Relaxed structures: InAs0.9375Sb0.0625/In0.125Al0.875As0.5Sb0.5 on GaSb(001)

Each layer is strained to the substrate's lattice, and an alloy is one quasirandom cell.

Bulk In0.125Al0.875As0.5Sb0.5, strained in its (001) plane (14 Al, 8 As, 2 In and 8 Sb atoms), relaxed in r2SCAN+rVV10:
32
Lattice="8.6394 0 0 0 8.6394 0 0 0 11.5991" pbc="T T T"
Al 4.417 4.419 0.765
Al 8.507 4.303 0.878
Al 4.318 8.54 0.874
In 0.005 0.016 0.964
Sb 2.182 4.331 2.253
As 6.425 4.353 2.256
As 2.294 8.607 2.328
As 6.35 8.611 2.319
Al 2.302 2.048 3.647
Al 6.351 2.164 3.555
Al 6.448 6.484 3.646
Al 2.184 6.574 3.74
As 4.349 2.138 5.025
Sb 8.627 2.134 4.993
As 4.349 6.504 5.032
As 8.606 6.529 4.994
Al 4.315 4.32 6.28
Al 4.414 0.003 6.387
Al 0.02 4.446 6.371
Al 8.539 8.539 6.48
As 6.445 0.043 7.815
Sb 6.449 4.267 7.82
Sb 2.211 4.366 7.896
Sb 2.19 8.602 7.914
Al 6.452 2.039 9.278
Al 2.179 2.171 9.402
In 6.358 6.571 9.402
Al 2.308 6.477 9.526
Sb 8.591 2.212 10.849
Sb 4.357 2.124 10.935
Sb 0.053 6.422 10.929
As 4.275 6.513 11.03

A superlattice of the two layers (21 Al, 37 As, 27 In and 11 Sb atoms), relaxed in r2SCAN:
96
Lattice="8.6394 0 0 0 8.6394 0 0 0 35.7628" pbc="T T T"
In 4.32 4.334 0.705
In 8.635 4.402 0.721
In 4.344 8.615 0.704
In 8.607 8.553 0.76
As 2.165 4.341 2.242
As 6.471 4.342 2.25
As 2.173 8.614 2.233
As 6.459 8.611 2.287
In 2.167 2.156 3.746
In 6.469 2.167 3.765
In 2.176 6.481 3.803
In 6.459 6.466 3.825
As 0.003 2.161 5.264
As 4.313 2.162 5.31
As 0.004 6.476 5.324
As 4.312 6.474 5.363
In -0.001 0.026 6.818
In 0.001 4.291 6.825
In 4.318 0.011 6.868
In 4.316 4.305 6.876
As 2.136 0.026 8.375
As 6.502 0.026 8.375
As 2.136 4.292 8.382
As 6.501 4.293 8.383
In 2.066 6.481 9.862
In 6.571 6.483 9.868
In 2.151 2.157 9.955
In 6.488 2.155 9.961
As 0.004 2.16 11.502
As 4.315 2.151 11.491
As 0.003 6.481 11.504
Sb 4.314 6.49 11.49
In 0.013 0.008 13.047
In 0.001 4.313 13.046
In 4.303 0.09 13.135
In 4.319 4.231 13.101
As 6.502 0.027 14.598
As 2.155 4.297 14.608
As 6.486 4.296 14.598
As 2.134 0.026 14.656
In 2.171 6.459 16.139
In 6.473 6.486 16.09
In 2.163 2.186 16.2
In 6.479 2.157 16.155
As 8.617 6.393 17.64
As 4.343 2.149 17.744
As 8.618 2.254 17.695
As 4.347 6.497 17.68
Al 8.532 4.337 19.031
Al 4.416 4.353 18.987
Al 4.34 8.611 19.052
In 8.631 8.631 19.092
As 6.453 4.348 20.437
Sb 2.176 4.348 20.451
As 2.285 8.611 20.479
As 6.364 8.626 20.502
Al 2.288 2.05 21.827
Al 6.377 2.17 21.758
Al 6.449 6.487 21.831
Al 2.192 6.591 21.928
As 4.347 2.139 23.211
Sb 8.637 2.136 23.216
As 4.353 6.511 23.235
As 8.61 6.535 23.197
Al 4.315 4.321 24.491
Al 4.413 0.01 24.6
Al 0.023 4.454 24.589
Al 8.54 8.539 24.7
As 6.444 0.043 26.04
Sb 6.449 4.268 26.043
Sb 2.213 4.368 26.124
Sb 2.191 8.601 26.143
Al 6.451 2.037 27.512
Al 2.178 2.171 27.639
In 6.36 6.572 27.642
Al 2.31 6.478 27.767
Sb 8.589 2.206 29.096
Sb 4.358 2.12 29.178
Sb 0.054 6.424 29.186
As 4.275 6.517 29.279
Al 4.419 4.416 30.613
Al 8.498 4.298 30.731
Al 4.313 8.541 30.741
In 0.006 0.018 30.835
Sb 2.182 4.318 32.096
As 6.418 4.348 32.124
As 2.296 8.609 32.222
As 6.342 8.608 32.2
Al 6.33 2.162 33.446
Al 2.313 2.067 33.542
Al 6.446 6.475 33.542
Al 2.179 6.542 33.609
Sb 8.618 2.139 34.845
As 4.347 2.157 34.937
As 4.331 6.472 34.901
As 8.616 6.496 34.857
